Relaxed structures from a DFT study of the etch step *Zn + *OH + HCl(g) → *Zn-Cl + H2O(g) (HCl turning OH into H2O, with its Cl going to Zn; once the site has reacted with 1 HCl) on bare amorphous InGaZnO4

They can include metastable forms and reference structures, such as a clean host or a free molecule. Learned potentials proposed many of the starting structures, and made any amorphous part.

A slab (Cl2Ga12H6In12O50Zn12), relaxed in r2SCAN+rVV10 with the first 49 atoms held:
94
Lattice="10.829 0 0 0.3179 10.7511 0 0 0 25" pbc="T T F"
H 6.159 1.301 6.038
H 9.985 6.903 6
O 6.706 1.677 6.732
H 1.832 8.44 6.737
O 10.09 6.826 6.95
O 8.868 9.608 7.05
H 6.772 5.285 7.134
O 2.513 8.651 7.381
H 3.297 10.146 7.561
Zn 3.717 7.121 7.902
Zn 6.086 3.032 8.03
O 6.423 4.947 7.963
O 2.601 5.678 8.016
In 7.698 0.346 8.124
Zn 0.766 6.134 8.088
Ga 9.493 8.29 8.071
O 3.888 10.652 8.162
O 5.386 7.717 8.442
O 4.489 2.702 9.114
O 0.259 7.92 9.051
O 1.716 3.176 9.243
Zn 1.709 9.127 9.236
Ga 4.83 9.322 9.173
O 7.258 2.042 9.269
In 2.622 1.39 9.402
H 9.552 5.044 9.396
O 10.501 5.272 9.447
O 8.415 7.617 9.45
O 6.345 10.305 9.376
In 3.377 4.463 9.578
In 6.727 6.307 9.645
O 9.246 10.39 9.787
O 0.994 0.127 9.881
O 3.435 8.628 10.243
In 5.629 1.426 10.6
O 8.09 4.944 10.619
O 4.987 5.459 10.582
Ga 10.218 0.599 10.681
O 9.913 2.411 10.734
Zn 8.079 2.971 10.749
In 10.23 7.105 10.838
In 7.68 9.351 10.783
In 0.573 3.853 10.89
O 3.678 0.929 11.12
O 2.184 5.177 11.183
Zn 4.381 7.154 11.381
O 6.286 7.765 11.385
O 6.467 2.804 11.964
Zn 2.419 8.978 11.968
O 6.567 0.081 12.004
O 0.598 8.433 11.958
O 10.412 5.471 12.184
O 8.836 8.265 12.157
Zn 5.659 4.546 12.303
O 1.511 2.466 12.395
Ga 8.69 4.949 12.435
O 9.929 0.307 12.508
Ga 2.928 1.265 12.767
O 3.234 7.344 12.924
Ga 7.097 7.507 13.129
Ga 10.19 9.244 13.082
In 2.323 5.452 13.228
O 7.159 5.628 13.19
O 2.762 10.314 13.274
In 10.639 2.032 13.533
O 8.994 3.366 13.481
O 4.2 4.575 13.577
In 6.429 1.223 13.674
O 4.346 1.672 13.873
O 5.718 8.411 14.214
Zn 3.818 8.483 14.441
O 8.294 7.922 14.532
Ga 4.58 3.282 14.83
O 1.14 4.739 14.76
O 10.663 9.651 14.798
O 6.44 3.005 14.887
Zn 1.781 10.46 14.976
O 1.089 1.557 15.083
Ga 8.07 3.706 15.095
O 7.536 10.697 15.185
Ga 6.95 8.982 15.472
O 8.817 5.188 15.806
O 2.523 8.879 15.755
Zn 9.339 10.601 15.916
Ga 10.75 5.238 16.129
In 1.811 3.138 16.246
Ga 8.618 7.041 16.152
Zn 0.776 8.462 16.321
Cl 9.16 2.16 16.356
O 3.775 3.259 16.401
O 10.448 7.002 16.472
O 7.382 8.067 16.984
O 0.487 4.105 17.378
Cl 10.497 9.956 17.782

A slab (Cl2Ga12H6In12O50Zn12), relaxed in r2SCAN+rVV10 with the first 49 atoms held:
94
Lattice="10.829 0 0 0.3179 10.7511 0 0 0 25" pbc="T T F"
H 6.16 1.3 6.04
H 9.98 6.9 6
O 6.71 1.68 6.73
H 1.83 8.44 6.74
O 10.09 6.83 6.95
O 8.87 9.61 7.05
H 6.77 5.29 7.13
O 2.51 8.65 7.38
H 3.3 10.15 7.56
Zn 3.72 7.12 7.9
Zn 6.09 3.03 8.03
O 6.42 4.95 7.96
O 2.6 5.68 8.02
In 7.7 0.35 8.12
Zn 0.77 6.13 8.09
Ga 9.49 8.29 8.07
O 3.89 10.65 8.16
O 5.39 7.72 8.44
O 0.26 7.92 9.05
O 4.49 2.7 9.11
O 1.72 3.18 9.24
Zn 1.71 9.13 9.24
Ga 4.83 9.32 9.17
O 7.26 2.04 9.27
In 2.62 1.39 9.4
H 9.55 5.04 9.4
O 10.5 5.27 9.45
O 8.42 7.62 9.45
O 6.35 10.31 9.38
In 3.38 4.46 9.58
In 6.73 6.31 9.65
O 9.25 10.39 9.79
O 0.99 0.13 9.88
O 3.44 8.63 10.24
In 5.63 1.43 10.6
O 8.09 4.94 10.62
O 4.99 5.46 10.58
Ga 10.22 0.6 10.68
O 9.91 2.41 10.73
Zn 8.08 2.97 10.75
In 10.23 7.1 10.84
In 7.68 9.35 10.78
In 0.57 3.85 10.89
O 3.68 0.93 11.12
O 2.18 5.18 11.18
Zn 4.38 7.15 11.38
O 6.29 7.77 11.38
O 6.47 2.8 11.96
Zn 2.42 8.98 11.97
O 6.567 0.08 12.005
O 0.6 8.429 11.958
O 10.41 5.466 12.188
O 8.838 8.265 12.157
Zn 5.662 4.543 12.302
O 1.512 2.469 12.397
Ga 8.688 4.945 12.439
O 9.934 0.308 12.507
Ga 2.929 1.266 12.765
O 3.235 7.344 12.923
Ga 7.097 7.509 13.127
Ga 10.192 9.244 13.079
In 2.322 5.451 13.225
O 7.156 5.63 13.185
O 2.757 10.319 13.273
In 10.64 2.032 13.531
O 8.994 3.362 13.489
O 4.199 4.571 13.572
In 6.427 1.218 13.675
O 4.346 1.67 13.873
O 5.716 8.41 14.213
Zn 3.818 8.478 14.444
O 8.291 7.919 14.533
Ga 4.58 3.281 14.828
O 1.142 4.739 14.76
O 10.661 9.65 14.796
O 6.439 3.003 14.883
Zn 1.78 10.461 14.975
O 1.077 1.556 15.09
Ga 8.072 3.696 15.106
O 7.534 10.696 15.188
Ga 6.949 8.979 15.472
O 8.816 5.185 15.804
O 2.521 8.878 15.753
Zn 9.339 10.6 15.916
Ga 10.75 5.238 16.127
In 1.811 3.139 16.245
Ga 8.614 7.036 16.151
Zn 0.773 8.46 16.318
Cl 9.146 2.157 16.38
O 3.775 3.259 16.399
O 10.445 7.001 16.47
O 7.378 8.062 16.984
O 0.485 4.105 17.376
Cl 10.496 9.952 17.782
